Relaxed structures: In0.9375Ga0.0625As/In0.5625Al0.4375As0.375Sb0.625 on In0.875Al0.125As(001)

Each layer is strained to the substrate's lattice, and an alloy is one quasirandom cell.

Bulk In0.9375Ga0.0625As, strained in its (001) plane (In0.9375Ga0.0625As), relaxed in r2SCAN+rVV10:
{"group": "Pmm2", "cell": {"a": 8.533, "b": 8.533, "c": 12.176}, "sites": [["As", "2e", 0.25, 0, 0.9374], ["As", "2e", 0.2511, 0, 0.4399], ["As", "2f", 0.2499, 0.5, 0.4374], ["As", "2f", 0.2615, 0.5, 0.9302], ["As", "2g", 0, 0.25, 0.6875], ["As", "2g", 0, 0.2511, 0.1851], ["As", "2h", 0.5, 0.2499, 0.1875], ["As", "2h", 0.5, 0.2616, 0.6949], ["Ga", "1d", 0.5, 0.5, 0.8126], ["In", "1a", 0, 0, 0.3125], ["In", "1a", 0, 0, 0.8125], ["In", "1b", 0, 0.5, 0.3119], ["In", "1b", 0, 0.5, 0.8125], ["In", "1c", 0.5, 0, 0.3131], ["In", "1c", 0.5, 0, 0.8124], ["In", "1d", 0.5, 0.5, 0.3125], ["In", "4i", 0.2521, 0.2525, 0.0601], ["In", "4i", 0.2525, 0.2522, 0.5649]]}

Bulk In0.5625Al0.4375As0.375Sb0.625, strained in its (001) plane (7 Al, 6 As, 9 In and 10 Sb atoms), relaxed in r2SCAN+rVV10:
32
Lattice="8.5334 0 0 0 8.5334 0 0 0 12.6811" pbc="T T T"
In 0.075 4.27 0.531
In 0.148 8.516 0.637
Al 4.221 4.273 0.724
In 4.149 8.513 0.843
Sb 6.368 4.269 2.209
Sb 6.465 0.004 2.346
Sb 2.188 4.351 2.361
As 2.086 8.436 2.434
In 2.148 2.045 3.92
Al 2.148 6.498 3.922
In 6.37 2.185 4.048
In 6.377 6.355 4.05
Sb 0.134 6.333 5.599
Sb 0.048 2.21 5.686
Sb 4.125 6.443 5.701
Sb 4.202 2.099 5.789
Al 0.176 4.292 7.248
Al 4.082 4.289 7.264
In 0.028 8.515 7.312
Al 4.213 8.516 7.385
Sb 6.414 4.282 8.576
As 6.312 8.523 8.695
As 2.107 4.271 8.798
As 2.197 8.53 8.864
Al 2.071 2.138 10.177
Al 2.073 6.395 10.178
In 6.451 2.073 10.279
In 6.459 6.464 10.286
As 0.14 2.093 11.701
As 0.139 6.431 11.689
Sb 4.136 2.181 11.833
Sb 4.149 6.34 11.812

A superlattice of the two layers (9 Al, 31 As, 1 Ga, 38 In and 17 Sb atoms), relaxed in r2SCAN:
96
Lattice="8.5334 0 0 0 8.5334 0 0 0 37.282" pbc="T T T"
In 4.232 4.297 0.823
In 0.041 4.297 0.876
In 0.013 8.514 0.861
In 4.271 8.512 0.852
As 6.389 4.289 2.327
As 2.144 0.012 2.39
As 2.152 4.263 2.415
As 6.405 8.518 2.364
In 2.143 2.129 3.944
In 6.399 2.146 3.857
In 2.142 6.412 3.902
In 6.398 6.393 3.887
As 4.305 2.136 5.437
As 8.503 2.137 5.424
As 4.276 6.402 5.408
As 8.531 6.4 5.395
In 4.297 4.286 6.943
In 8.511 4.286 6.932
In 4.3 8.517 6.941
In 8.507 8.517 6.928
As 2.133 0.002 8.406
As 2.133 4.265 8.411
As 6.409 4.366 8.504
As 6.408 8.433 8.503
In 2.131 2.132 9.92
In 6.408 2.131 9.912
In 2.132 6.4 9.918
Ga 6.409 6.401 9.912
As 4.376 6.396 11.319
As 8.43 6.404 11.339
As 4.274 2.133 11.411
As 8.531 2.125 11.431
In 4.307 4.288 12.888
In 8.499 4.287 12.896
In 4.298 8.507 12.878
In 8.506 8.507 12.92
As 2.139 4.285 14.358
As 2.154 8.508 14.381
As 6.382 0.003 14.456
As 6.4 4.255 14.46
In 2.152 2.141 15.869
In 2.153 6.386 15.909
In 6.381 2.125 15.994
In 6.382 6.4 15.959
As 0.047 2.105 17.43
As 0.02 6.41 17.415
As 4.217 2.191 17.499
As 4.248 6.325 17.483
Al 4.235 4.268 18.822
In 0.035 4.266 18.91
In 0.084 8.512 18.972
In 4.201 8.512 18.974
Sb 6.279 4.265 20.454
Sb 2.263 4.352 20.545
Sb 6.406 0.006 20.626
As 2.146 8.43 20.592
In 2.179 2.037 22.079
Al 2.18 6.5 22.086
In 6.324 2.201 22.281
In 6.334 6.34 22.278
Sb 0.142 6.329 23.734
Sb 0.059 2.212 23.822
Sb 4.098 6.445 23.909
Sb 4.171 2.097 24.001
Al 0.182 4.292 25.38
Al 4.066 4.29 25.438
In 0.031 8.514 25.44
Al 4.207 8.514 25.563
Sb 6.417 4.283 26.699
As 6.319 8.524 26.828
As 2.092 4.272 26.939
As 2.186 8.53 27.003
Al 2.065 2.14 28.289
Al 2.066 6.395 28.29
In 6.446 2.078 28.394
In 6.453 6.461 28.404
As 0.141 2.092 29.79
As 0.139 6.433 29.779
Sb 4.125 2.188 29.935
Sb 4.136 6.334 29.914
In 0.085 4.27 31.269
In 0.164 8.517 31.383
Al 4.211 4.274 31.508
In 4.125 8.514 31.607
Sb 6.391 4.275 32.932
Sb 6.472 0.006 33.038
Sb 2.161 4.355 33.122
As 2.071 8.444 33.207
In 2.111 2.061 34.689
In 6.419 2.174 34.726
In 6.424 6.375 34.737
Al 2.114 6.494 34.678
Sb 4.165 6.422 36.323
Sb 4.257 2.124 36.417
Sb 0.111 6.398 36.368
Sb 0.01 2.148 36.458
